Relaxed structures from a DFT study of N on O's site in amorphous In-Ga oxide (In:Ga = 2:1)

They can include metastable forms and reference structures, such as a clean host or a free molecule. Learned potentials proposed many of the starting structures, and made any amorphous part.

A periodic cell (Ga24In48NO107, charge +1), relaxed in r2SCAN:
180
Lattice="13.2524 0 0 0 13.2524 0 0 0 13.2524" pbc="T T T"
O 13.148 0.91 0.146
O 9.867 6.767 0.072
N 5.513 7.958 0.35
O 6.436 11.089 0.299
O 10.49 2.202 0.545
Ga 12.252 2.688 0.64
O 12.019 4.624 0.613
Ga 0.57 5.238 0.623
O 11.701 11.404 0.691
In 4.08 0.15 0.785
Ga 10.213 5.009 0.756
Ga 3.714 7.42 0.787
O 1.075 10.226 0.825
O 1.704 3.824 0.919
O 9.319 9.585 0.882
O 3.369 11.484 1.037
O 7.555 6.421 1.332
O 8.388 12.819 1.297
Ga 12.428 12.938 1.312
O 2.744 1.586 1.484
O 4.277 5.851 1.547
In 3.667 3.803 1.613
O 7.541 2.581 1.944
In 9.191 7.752 1.904
In 0.704 8.357 1.852
In 9.9 11.328 1.899
In 9.342 1.302 2.136
O 0.951 6.298 2.052
O 2.989 8.579 2.052
Ga 1.783 11.368 2.066
Ga 5.924 6.622 2.166
In 6.658 11.63 2.339
O 5.361 0.047 2.416
O 12.857 2.443 2.371
O 9.763 5.293 2.49
O 11.058 13.234 2.548
O 11.327 7.786 2.618
O 0.572 12.723 2.57
In 1.38 1.531 3.124
O 4.628 3.12 3.284
O 5.627 8.064 3.314
O 8.262 10.755 3.252
Ga 4.13 9.258 3.415
In 6.217 1.708 3.491
In 8.17 4.437 3.54
O 6.289 5.395 3.619
O 0.264 9.425 3.628
O 5.236 10.735 3.62
O 2.619 10.909 3.59
O 10.068 2.696 3.735
Ga 11.714 9.112 3.844
O 10.948 10.774 3.765
Ga 11.891 2.932 3.886
In 1.139 5.204 3.941
O 8.8 7.646 3.918
O 8.657 0.4 4.106
In 10.818 6.214 4.115
O 12.312 4.697 4.212
In 4.078 12.396 4.267
O 1.644 3.225 4.402
Ga 4.812 4.599 4.445
O 3.276 5.644 4.39
In 12.079 12.563 4.357
O 2.666 0.657 4.504
O 12.57 1.392 4.816
O 7.459 2.888 4.774
O 5.713 0.263 4.91
In 7.081 8.168 4.851
In 9.03 11.637 4.934
O 0.81 6.939 5.049
Ga 8.993 1.923 5.11
O 9.365 5.179 5.231
O 3.468 8.87 5.167
In 1.554 10.222 5.258
O 11.317 7.996 5.354
O 0.127 11.687 5.745
In 3.02 2.301 5.764
In 2.732 7.008 5.886
O 4.649 3.592 5.963
O 10.706 12.305 6.052
O 8.91 9.887 6.227
O 3.182 11.513 6.166
O 6.92 6.553 6.342
O 6.334 9.399 6.303
Ga 8.636 5.912 6.709
Ga 10.185 8.713 6.711
O 8.08 12.343 6.735
O 9.777 1.785 6.762
In 13.037 7.619 6.759
In 4.427 9.933 6.81
In 6.172 0.181 6.852
In 12.819 1.5 6.863
O 1.406 8.943 6.987
O 4.185 1.118 7.235
Ga 7.446 10.591 7.317
Ga 9.802 0.008 7.436
O 1.575 1.519 7.392
O 12.2 3.379 7.448
O 1.439 5.851 7.483
O 4.005 6.676 7.495
O 9.255 7.43 7.634
O 11.765 9.226 7.604
In 12.38 11.545 7.585
O 5.675 11.57 7.645
In 2.723 12.886 7.662
O 6.918 1.778 7.846
O 11.962 6.196 7.841
Ga 5.797 6.501 7.815
In 5.169 2.995 7.945
Ga 13.198 4.854 7.969
O 11.724 0.292 8.094
O 9.187 4.849 8.147
In 10.32 3.061 8.412
O 3.228 3.833 8.398
O 6.153 4.789 8.402
O 1.126 11.603 8.553
Ga 2.887 5.704 8.727
O 3.888 9.734 8.819
In 1.758 9.55 9.047
O 9.1 0.011 9.131
O 7.41 10.139 9.099
O 11.045 11.08 9.145
In 1.861 2.625 9.341
O 6.072 7.55 9.31
In 10.484 6.144 9.371
O 0.625 4.302 9.594
Ga 11.486 9.365 9.561
O 3.523 12.672 9.635
In 7.64 4.533 9.741
O 2.326 7.585 9.723
In 8.018 8.264 9.733
In 5.394 11.043 9.691
In 7.446 1.146 9.787
O 8.771 2.802 9.826
O 10.182 8.152 10.006
O 5.516 2.384 10.093
O 13.188 8.976 10.111
O 0.823 1.098 10.269
O 11.043 4.061 10.293
O 3.881 5.706 10.332
O 8.503 6.278 10.531
In 10.488 12.489 10.504
In 4.36 7.756 10.607
In 1.588 12.423 10.596
O 6.255 12.753 10.597
O 12.121 6.365 10.827
In 4.455 0.801 10.988
O 10.982 1.176 11.017
O 2.994 2.668 11.148
Ga 12.766 4.546 11.08
In 4.612 4.051 11.24
In 0.965 7.406 11.311
O 1.722 10.468 11.299
O 12.729 12.285 11.331
Ga 12.699 0.989 11.502
O 4.864 9.813 11.458
O 6.68 4.404 11.639
In 9.798 2.706 11.75
O 11.014 9.736 11.741
O 7.831 8.964 11.822
O 9.069 11.767 11.86
O 8.033 1.486 11.991
O 13.05 2.925 12.103
O 0.906 5.49 12.113
In 11.22 7.681 12.138
O 2.784 0.183 12.247
O 5.695 7.096 12.353
Ga 9.267 10.035 12.353
In 12.915 10.448 12.44
In 7.689 6.11 12.513
O 2.815 7.955 12.498
In 7.37 12.786 12.596
Ga 6.257 9.462 12.741
In 1.851 2.114 12.821
In 3.055 10.076 12.808
O 5.627 0.815 12.857
O 8.945 4.266 12.916
O 13.078 8.21 13.021
In 6.809 2.758 13.185
O 4.807 3.384 13.234

A periodic cell (Ga24In48NO107, charge +1), relaxed in HSE06:
180
Lattice="13.2524 0 0 0 13.2524 0 0 0 13.2524" pbc="T T T"
O 9.878 6.772 0.102
O 13.144 0.918 0.152
N 5.54 7.962 0.327
O 6.448 11.097 0.292
O 10.487 2.196 0.544
Ga 12.244 2.687 0.646
O 12.02 4.619 0.646
Ga 0.569 5.234 0.635
O 11.702 11.424 0.706
In 4.081 0.147 0.77
Ga 10.213 5.012 0.775
Ga 3.753 7.444 0.797
O 1.08 10.227 0.837
O 1.728 3.835 0.895
O 9.324 9.592 0.888
O 3.366 11.485 1.003
O 7.553 6.42 1.329
O 8.41 12.816 1.274
Ga 12.435 12.951 1.332
O 2.754 1.591 1.456
O 4.295 5.862 1.544
In 3.685 3.821 1.576
O 7.519 2.521 1.901
In 9.171 7.766 1.911
In 0.774 8.356 1.853
In 9.906 11.335 1.903
In 9.337 1.3 2.13
O 0.936 6.293 2.071
O 3.005 8.57 2.067
Ga 1.799 11.379 2.055
Ga 5.934 6.62 2.179
In 6.659 11.641 2.323
O 5.36 0.047 2.396
O 12.873 2.434 2.372
O 9.746 5.267 2.508
O 11.268 7.772 2.643
O 0.601 12.738 2.551
O 11.067 13.238 2.563
In 1.408 1.545 3.094
O 4.633 3.146 3.248
O 8.264 10.798 3.241
O 5.613 8.062 3.319
Ga 4.128 9.263 3.428
In 6.207 1.722 3.46
In 8.162 4.49 3.595
O 6.275 5.403 3.644
O 0.272 9.364 3.633
O 5.223 10.751 3.593
O 2.612 10.907 3.586
O 10.085 2.682 3.728
Ga 11.716 9.102 3.836
O 10.963 10.768 3.752
Ga 11.903 2.918 3.883
O 8.731 7.629 3.904
In 1.136 5.2 3.962
O 8.665 0.403 4.098
In 10.828 6.202 4.105
O 12.312 4.687 4.202
In 4.078 12.404 4.253
O 1.649 3.22 4.397
Ga 4.782 4.594 4.444
O 3.258 5.651 4.423
In 12.056 12.572 4.376
O 2.682 0.67 4.466
O 7.473 2.888 4.73
O 12.556 1.391 4.841
O 5.701 0.29 4.885
In 7.043 8.142 4.863
In 9.019 11.648 4.93
Ga 9.005 1.925 5.09
O 0.8 6.891 5.114
O 9.373 5.21 5.247
O 3.461 8.872 5.178
In 1.547 10.224 5.251
O 11.307 7.996 5.353
O 0.094 11.651 5.733
In 3.009 2.278 5.761
In 2.718 7.016 5.917
O 4.63 3.568 5.952
O 10.685 12.315 6.039
O 3.171 11.534 6.146
O 8.911 9.909 6.225
O 6.323 9.423 6.269
O 6.924 6.559 6.375
Ga 8.65 5.943 6.726
Ga 10.179 8.732 6.702
O 8.068 12.352 6.718
In 6.165 0.181 6.818
O 9.755 1.808 6.764
In 13.01 7.636 6.771
In 4.428 9.971 6.784
In 12.821 1.528 6.873
O 1.391 8.939 6.978
O 4.174 1.105 7.213
Ga 7.441 10.598 7.296
Ga 9.802 0.028 7.419
O 1.569 1.513 7.398
O 12.198 3.396 7.463
O 1.456 5.842 7.542
O 4.011 6.643 7.496
O 9.26 7.453 7.627
O 11.751 9.244 7.596
In 12.39 11.55 7.591
O 5.678 11.586 7.628
In 2.726 12.88 7.667
O 6.889 1.756 7.845
Ga 5.798 6.484 7.84
In 5.165 2.978 7.934
O 11.974 6.216 7.88
Ga 13.199 4.869 8.004
O 11.729 0.289 8.057
O 9.192 4.88 8.166
In 10.312 3.096 8.402
O 3.239 3.795 8.419
O 6.15 4.768 8.422
O 1.129 11.599 8.549
Ga 2.921 5.66 8.726
O 3.873 9.799 8.769
In 1.769 9.544 9.034
O 9.104 0.005 9.115
O 7.381 10.118 9.069
O 11.111 11.083 9.183
O 6.067 7.54 9.329
In 1.852 2.614 9.358
In 10.48 6.165 9.4
O 0.611 4.275 9.614
Ga 11.501 9.348 9.562
O 3.495 12.693 9.633
In 7.647 4.534 9.749
In 5.408 11.029 9.667
In 7.446 1.136 9.769
O 8.765 2.8 9.809
O 2.383 7.633 9.778
In 8.01 8.272 9.752
O 10.164 8.173 9.998
O 5.504 2.357 10.088
O 13.207 8.912 10.056
O 0.814 1.098 10.289
O 11.034 4.053 10.291
O 3.879 5.679 10.344
O 8.485 6.283 10.545
In 10.483 12.496 10.491
In 4.378 7.718 10.648
In 1.572 12.423 10.591
O 6.255 12.739 10.576
O 12.078 6.355 10.858
In 4.455 0.779 10.979
O 10.978 1.164 11.032
O 2.988 2.662 11.15
Ga 12.751 4.546 11.091
In 4.622 4.016 11.217
In 0.986 7.427 11.321
O 1.688 10.476 11.306
O 4.861 9.808 11.443
O 12.737 12.287 11.355
Ga 12.692 0.983 11.52
O 6.688 4.377 11.638
In 9.792 2.698 11.742
O 7.835 9.004 11.809
O 11.04 9.7 11.769
O 9.085 11.755 11.844
O 8.028 1.474 11.965
O 13.044 2.933 12.119
O 0.871 5.524 12.125
O 2.79 0.187 12.239
In 11.255 7.67 12.194
O 5.719 7.101 12.367
Ga 9.289 10.03 12.357
In 7.692 6.068 12.525
O 2.83 7.972 12.528
In 12.909 10.469 12.478
In 7.389 12.774 12.581
Ga 6.261 9.479 12.727
O 5.628 0.786 12.837
In 1.85 2.112 12.812
In 3.048 10.089 12.773
O 8.979 4.272 12.9
O 13.108 8.22 13.03
In 6.79 2.707 13.168
O 4.816 3.377 13.213

A periodic cell (Ga24In48NO107, net moment 1 μB), relaxed in r2SCAN:
180
Lattice="13.2524 0 0 0 13.2524 0 0 0 13.2524" pbc="T T T"
O 9.823 6.753 0.038
O 6.638 10.973 0.148
O 13.153 0.917 0.166
O 10.481 2.213 0.536
Ga 12.247 2.679 0.63
O 11.976 4.611 0.58
Ga 0.533 5.241 0.603
Ga 10.165 5.001 0.714
N 4.872 8.92 0.689
O 11.734 11.387 0.702
In 4.077 0.204 0.796
O 1.752 3.891 0.901
Ga 3.663 7.461 0.924
O 9.439 9.582 0.854
O 1.072 10.127 0.933
O 3.254 11.607 1.038
O 7.375 6.799 1.226
O 8.406 12.798 1.282
Ga 12.435 12.929 1.31
O 2.742 1.643 1.481
O 4.431 5.89 1.474
In 3.707 3.843 1.601
O 7.558 2.554 1.95
In 9.188 7.777 1.863
In 9.9 11.329 1.883
In 0.642 8.306 1.957
In 9.343 1.266 2.106
O 0.831 6.234 2.085
Ga 1.749 11.357 2.089
In 6.612 11.452 2.19
O 12.871 2.48 2.366
O 9.658 5.338 2.432
Ga 5.957 6.542 2.353
O 2.813 8.284 2.384
O 5.401 13.207 2.385
O 11.064 13.236 2.539
O 11.357 7.79 2.615
O 0.546 12.725 2.607
In 1.386 1.522 3.116
O 4.652 3.053 3.238
O 8.225 10.699 3.225
Ga 4.104 9.154 3.44
In 6.236 1.614 3.46
O 5.616 7.954 3.48
O 5.206 10.643 3.539
In 8.241 4.287 3.567
O 6.354 5.236 3.616
O 2.598 10.882 3.604
O 10.039 2.686 3.722
O 0.214 9.428 3.728
O 10.913 10.776 3.762
Ga 11.874 2.921 3.878
In 1.11 5.145 3.923
O 8.86 7.656 3.891
Ga 11.671 9.111 3.875
O 8.694 0.346 4.089
In 10.786 6.222 4.073
O 12.268 4.688 4.198
In 4.088 12.332 4.218
O 3.309 5.551 4.316
Ga 4.836 4.491 4.436
In 12.079 12.545 4.356
O 2.704 0.638 4.456
O 1.608 3.183 4.451
O 12.528 1.384 4.807
O 7.453 2.778 4.797
O 5.704 0.201 4.898
In 7.196 8.265 4.867
In 9.017 11.599 4.905
O 0.837 6.886 5.034
Ga 9.005 1.842 5.12
O 9.389 5.138 5.212
O 3.465 8.851 5.216
In 1.55 10.222 5.28
O 11.313 7.971 5.366
In 3.013 2.239 5.78
In 2.775 6.944 5.802
O 0.156 11.74 5.764
O 4.661 3.51 5.949
O 10.705 12.257 6.046
O 8.906 9.832 6.193
O 3.196 11.51 6.161
O 6.974 6.563 6.259
O 6.347 9.463 6.27
Ga 8.662 5.891 6.684
In 13.06 7.598 6.739
Ga 10.213 8.706 6.741
O 8.092 12.327 6.718
In 6.169 0.169 6.837
In 12.83 1.479 6.846
O 9.807 1.752 6.757
In 4.433 9.922 6.808
O 1.37 8.959 6.997
O 4.189 1.088 7.255
Ga 7.457 10.6 7.319
O 1.58 1.474 7.384
O 12.213 3.358 7.438
O 4.029 6.613 7.416
Ga 9.836 13.223 7.43
O 1.451 5.839 7.467
O 9.279 7.402 7.62
O 11.789 9.216 7.618
In 12.427 11.522 7.598
Ga 5.834 6.478 7.711
O 5.678 11.575 7.654
In 2.741 12.845 7.695
O 6.927 1.758 7.831
O 11.976 6.177 7.815
In 5.178 2.976 7.947
Ga 13.211 4.839 7.956
O 11.751 0.267 8.082
O 9.213 4.829 8.121
O 3.219 3.8 8.346
O 6.212 4.769 8.303
In 10.335 3.046 8.407
O 1.158 11.58 8.598
Ga 2.913 5.681 8.681
O 3.883 9.723 8.786
O 9.144 0.015 9.124
O 6.122 7.595 9.125
In 1.78 9.517 9.051
O 7.463 10.167 9.094
O 11.084 11.079 9.142
In 1.865 2.605 9.332
In 10.49 6.154 9.343
O 0.619 4.273 9.579
Ga 11.529 9.375 9.607
In 7.64 4.543 9.719
O 2.365 7.571 9.738
In 8.034 8.271 9.719
In 5.415 11.061 9.684
O 3.557 12.658 9.663
In 7.477 1.139 9.766
O 8.77 2.808 9.812
O 10.206 8.162 9.977
O 5.533 2.405 10.085
O 13.242 8.98 10.142
O 3.962 5.696 10.233
O 0.86 1.064 10.267
O 11.045 4.024 10.301
O 8.527 6.272 10.486
In 4.447 7.762 10.496
In 10.552 12.497 10.496
O 6.289 12.787 10.572
In 1.644 12.386 10.666
O 12.093 6.349 10.806
In 4.492 0.816 10.992
O 11.027 1.182 11.023
O 2.998 2.72 11.13
Ga 12.76 4.545 11.062
In 4.618 4.069 11.234
O 4.908 9.836 11.323
In 1.028 7.418 11.373
O 1.795 10.455 11.439
O 12.782 12.269 11.367
Ga 12.745 0.971 11.51
O 6.666 4.456 11.615
In 9.808 2.709 11.733
O 11.075 9.746 11.712
O 7.961 8.951 11.79
O 9.152 11.808 11.86
O 8.052 1.489 11.981
O 13.082 2.92 12.106
O 0.876 5.471 12.094
O 5.86 7.396 12.054
In 11.209 7.676 12.122
O 2.812 0.263 12.238
Ga 9.315 10.07 12.334
In 7.603 6.229 12.444
In 12.989 10.401 12.494
O 2.76 7.842 12.601
Ga 6.242 9.245 12.621
In 7.398 12.766 12.567
In 1.871 2.172 12.811
O 5.654 0.812 12.863
O 8.864 4.251 12.917
In 3.24 10.017 12.883
O 13.046 8.161 13.044
In 6.856 2.789 13.164
O 4.837 3.382 13.225

A periodic cell (Ga24In48NO107, net moment 1 μB), relaxed in HSE06:
180
Lattice="13.2524 0 0 0 13.2524 0 0 0 13.2524" pbc="T T T"
O 9.824 6.753 0.036
O 13.136 0.915 0.191
O 6.61 10.987 0.17
O 10.47 2.238 0.554
Ga 12.241 2.679 0.633
O 11.969 4.608 0.6
Ga 0.522 5.25 0.593
Ga 10.153 4.991 0.698
N 4.862 8.92 0.671
O 11.696 11.412 0.715
In 4.06 0.2 0.786
O 1.802 3.944 0.819
O 9.414 9.593 0.886
Ga 3.672 7.463 1.012
O 1.02 10.134 0.993
O 3.218 11.611 1.013
O 7.372 6.792 1.204
O 8.416 12.809 1.274
Ga 12.427 12.933 1.336
O 2.741 1.667 1.452
O 4.451 5.893 1.514
In 3.731 3.851 1.551
In 9.181 7.769 1.85
O 7.55 2.539 1.933
In 9.887 11.339 1.903
In 0.705 8.301 1.97
In 9.343 1.268 2.11
O 0.835 6.231 2.089
Ga 1.745 11.37 2.103
In 6.607 11.478 2.201
O 12.897 2.498 2.364
O 9.639 5.322 2.416
Ga 5.989 6.535 2.371
O 5.385 13.219 2.369
O 2.841 8.291 2.461
O 11.32 7.782 2.617
O 0.551 12.744 2.61
O 11.065 13.247 2.562
In 1.406 1.541 3.097
O 4.654 3.078 3.2
O 8.22 10.752 3.236
In 6.216 1.631 3.437
O 5.644 7.965 3.478
Ga 4.134 9.157 3.488
O 5.192 10.667 3.534
In 8.239 4.28 3.558
O 6.356 5.23 3.635
O 2.585 10.909 3.623
O 10.047 2.687 3.714
O 0.228 9.366 3.754
O 10.927 10.778 3.76
Ga 11.88 2.927 3.864
In 1.108 5.146 3.94
O 8.83 7.649 3.869
Ga 11.676 9.11 3.851
In 10.781 6.218 4.041
O 8.723 0.35 4.096
O 12.266 4.696 4.175
In 4.077 12.349 4.221
O 3.298 5.557 4.35
O 2.722 0.668 4.428
Ga 4.813 4.487 4.426
In 12.061 12.563 4.375
O 1.609 3.184 4.455
O 12.51 1.399 4.819
O 7.46 2.766 4.765
O 5.713 0.203 4.864
In 7.204 8.258 4.88
In 9.018 11.614 4.915
Ga 9.018 1.85 5.111
O 0.844 6.841 5.099
O 9.402 5.127 5.179
O 3.479 8.852 5.249
O 11.313 7.978 5.344
In 1.547 10.234 5.287
In 2.999 2.228 5.795
In 2.775 6.954 5.828
O 0.135 11.725 5.76
O 4.653 3.487 5.932
O 10.696 12.27 6.048
O 8.901 9.841 6.19
O 3.19 11.531 6.16
O 7.008 6.555 6.259
O 6.349 9.476 6.251
Ga 8.694 5.876 6.651
In 13.035 7.647 6.719
Ga 10.222 8.73 6.709
O 8.091 12.326 6.714
In 6.172 0.152 6.796
In 12.835 1.529 6.839
O 9.792 1.778 6.766
In 4.448 9.963 6.792
O 1.369 8.96 6.997
O 4.192 1.057 7.22
Ga 7.455 10.604 7.313
O 1.573 1.457 7.396
O 12.222 3.396 7.434
O 4.065 6.545 7.391
Ga 9.846 13.251 7.424
O 1.517 5.798 7.519
O 9.342 7.374 7.545
O 11.778 9.26 7.592
O 5.687 11.589 7.646
In 12.449 11.563 7.609
Ga 5.868 6.443 7.695
In 2.751 12.838 7.715
O 6.92 1.712 7.822
O 12.034 6.216 7.826
In 5.208 2.929 7.918
O 11.762 0.299 8.047
Ga 13.237 4.861 7.98
O 9.241 4.84 8.118
O 3.239 3.673 8.327
O 6.218 4.737 8.309
In 10.353 3.059 8.42
Ga 3.009 5.519 8.602
O 1.169 11.578 8.611
O 3.887 9.782 8.744
In 1.791 9.527 9.05
O 9.152 0.009 9.117
O 6.137 7.588 9.084
O 7.431 10.166 9.084
O 11.169 11.111 9.182
In 10.447 6.259 9.251
In 1.838 2.57 9.358
O 0.606 4.234 9.591
Ga 11.543 9.382 9.593
In 7.666 4.546 9.71
In 5.408 11.072 9.675
O 3.542 12.671 9.678
In 7.476 1.126 9.756
O 8.753 2.797 9.79
In 7.997 8.307 9.771
O 2.454 7.727 9.89
O 10.152 8.243 9.904
O 5.527 2.379 10.068
O 13.237 8.896 10.087
O 3.936 5.667 10.193
O 0.851 1.043 10.307
O 11.066 3.85 10.326
In 4.496 7.747 10.444
O 8.51 6.298 10.461
In 10.506 12.473 10.51
O 6.287 12.785 10.568
In 1.646 12.366 10.699
O 11.897 6.26 10.779
In 4.497 0.81 10.997
O 11.007 1.092 11.128
O 3 2.727 11.122
Ga 12.711 4.522 11.05
In 4.637 4.049 11.194
O 4.904 9.838 11.31
In 1.084 7.492 11.43
O 12.823 12.237 11.418
O 1.769 10.439 11.481
Ga 12.739 0.924 11.55
O 6.671 4.46 11.578
In 9.808 2.679 11.724
O 11.07 9.703 11.734
O 7.95 8.965 11.815
O 9.119 11.774 11.856
O 8.041 1.479 11.971
O 5.868 7.401 12.006
O 13.099 2.917 12.133
O 0.747 5.554 12.074
In 11.23 7.642 12.121
O 2.816 0.282 12.235
In 7.59 6.219 12.426
Ga 9.325 10.052 12.365
Ga 6.226 9.257 12.613
In 12.958 10.405 12.553
In 7.386 12.76 12.573
In 1.864 2.185 12.79
O 2.661 7.858 12.796
O 5.641 0.804 12.86
O 8.858 4.245 12.892
In 3.235 10 12.885
O 13.03 8.185 13.038
In 6.872 2.785 13.149
O 4.879 3.416 13.195

A periodic cell (Ga24In48NO107, charge -1), relaxed in r2SCAN:
180
Lattice="13.2524 0 0 0 13.2524 0 0 0 13.2524" pbc="T T T"
O 9.803 6.726 0.066
O 13.075 0.935 0.226
O 6.543 11.134 0.216
Ga 4.057 7.22 0.26
O 10.479 2.334 0.616
O 11.991 4.63 0.595
Ga 12.284 2.694 0.69
Ga 0.519 5.319 0.67
O 11.706 11.373 0.716
In 4.03 0.303 0.838
Ga 10.189 4.951 0.761
N 4.811 8.907 0.77
O 1.786 4.012 0.914
O 9.242 9.601 0.873
O 1.094 10.175 0.948
O 3.19 11.702 1.004
O 7.307 6.88 1.145
O 8.424 12.798 1.303
Ga 12.382 12.928 1.328
O 2.669 1.718 1.504
O 4.545 5.913 1.451
In 3.697 3.969 1.709
In 9.164 7.781 1.886
In 1.069 8.276 1.921
In 9.92 11.279 1.918
O 7.574 2.547 1.953
In 9.352 1.276 2.127
Ga 1.707 11.452 2.107
O 0.71 6.241 2.205
In 6.712 11.63 2.277
O 5.401 0.023 2.37
O 12.9 2.558 2.436
Ga 6.018 6.486 2.402
O 9.635 5.306 2.45
O 11.216 7.766 2.639
O 0.477 12.783 2.636
O 11.02 13.212 2.565
Ga 4.527 9.168 2.684
O 2.969 8.208 2.841
O 4.782 2.959 3.126
In 1.398 1.544 3.192
O 8.258 10.687 3.274
O 5.236 10.677 3.403
In 6.29 1.549 3.513
In 8.294 4.208 3.608
O 6.424 5.169 3.622
O 5.638 7.865 3.576
O 2.509 11.115 3.649
O 0.32 9.375 3.664
O 10.044 2.645 3.779
Ga 11.797 9.053 3.819
O 10.983 10.717 3.761
O 3.385 5.251 3.923
O 8.786 7.561 3.893
Ga 11.876 2.917 3.952
In 1.042 5.109 4.034
O 8.673 0.302 4.113
In 10.742 6.238 4.105
O 12.217 4.694 4.311
In 4.073 12.316 4.275
Ga 4.945 4.315 4.389
In 12.115 12.496 4.371
O 2.787 0.737 4.501
O 1.508 3.17 4.614
O 12.507 1.351 4.836
O 7.477 2.723 4.848
In 3.252 7.164 4.757
In 7.25 8.321 4.942
O 5.832 13.25 4.877
O 1.14 6.923 4.997
In 9.056 11.545 4.963
Ga 9.017 1.766 5.176
O 9.41 5.088 5.255
In 1.619 10.193 5.288
O 11.45 7.938 5.377
O 3.413 9.034 5.436
O 0.187 11.724 5.792
In 2.948 2.277 5.939
O 4.77 3.353 5.879
O 10.725 12.217 6.055
O 7.035 6.586 6.234
O 8.935 9.731 6.203
O 3.254 11.58 6.237
O 6.367 9.538 6.292
Ga 8.664 5.848 6.713
In 0.055 7.497 6.726
Ga 10.293 8.625 6.733
In 6.17 0.073 6.845
O 9.836 1.674 6.8
O 4.086 6.38 6.787
O 8.14 12.248 6.795
In 12.79 1.399 6.875
In 4.45 9.954 6.902
O 1.119 9.214 7.164
O 4.233 1.022 7.288
O 1.302 5.705 7.381
Ga 7.497 10.557 7.402
O 1.524 1.375 7.462
O 12.148 3.279 7.481
Ga 9.893 13.141 7.502
Ga 5.765 6.372 7.553
O 9.305 7.358 7.644
In 12.481 11.394 7.623
O 11.748 9.169 7.717
O 6.996 1.663 7.788
O 11.974 6.196 7.807
O 5.713 11.543 7.799
In 2.738 12.841 7.774
In 5.255 2.883 7.906
O 3.108 3.538 7.924
Ga 13.104 4.778 8.005
Ga 3.003 5.417 7.985
O 11.776 0.162 8.118
O 6.297 4.694 8.133
O 9.209 4.8 8.167
In 10.29 2.996 8.451
O 1.159 11.653 8.726
O 3.876 9.667 8.88
O 6.075 7.517 8.978
O 9.182 0.036 9.191
In 1.685 9.62 9.197
O 7.492 10.114 9.177
O 11.022 11.097 9.156
In 1.832 2.622 9.32
In 10.486 6.149 9.326
O 0.531 4.207 9.61
O 3.935 5.66 9.55
Ga 11.411 9.383 9.628
In 7.546 4.488 9.717
In 7.971 8.193 9.673
In 7.477 1.115 9.761
In 5.35 11.098 9.809
O 3.588 12.691 9.756
O 8.738 2.8 9.853
O 5.618 2.478 10.026
O 2.235 7.788 10.005
O 10.123 8.124 10.044
In 4.316 7.777 10.137
O 0.87 1.111 10.358
O 11.016 4.004 10.371
O 13.092 9.153 10.353
O 8.421 6.251 10.478
In 10.536 12.451 10.591
O 6.266 12.828 10.639
O 12.051 6.356 10.825
In 1.67 12.457 10.775
In 4.51 0.993 10.994
O 3.048 2.953 11.02
O 10.999 1.142 11.148
Ga 12.734 4.553 11.115
In 4.497 4.544 11.28
O 4.912 9.714 11.357
O 12.777 12.278 11.428
In 0.913 7.478 11.518
O 1.837 10.507 11.476
Ga 12.743 0.991 11.586
O 6.616 4.508 11.64
In 9.786 2.712 11.779
O 10.867 9.776 11.76
O 8.989 11.75 11.825
O 4.785 6.653 11.91
O 7.689 8.785 11.906
O 8.015 1.555 12.045
O 0.839 5.5 12.137
In 11.126 7.705 12.117
O 2.836 0.473 12.241
O 13.12 2.939 12.164
Ga 9.102 10.012 12.34
In 7.753 6.14 12.489
In 12.907 10.373 12.478
In 7.371 12.862 12.602
In 1.97 2.39 12.775
Ga 6.126 9.479 12.785
O 5.615 0.914 12.893
O 8.857 4.278 12.936
In 3.118 9.971 13.018
O 12.898 8.235 13.08
In 6.707 2.825 13.187
O 4.672 3.482 13.178
O 2.332 7.847 13.187
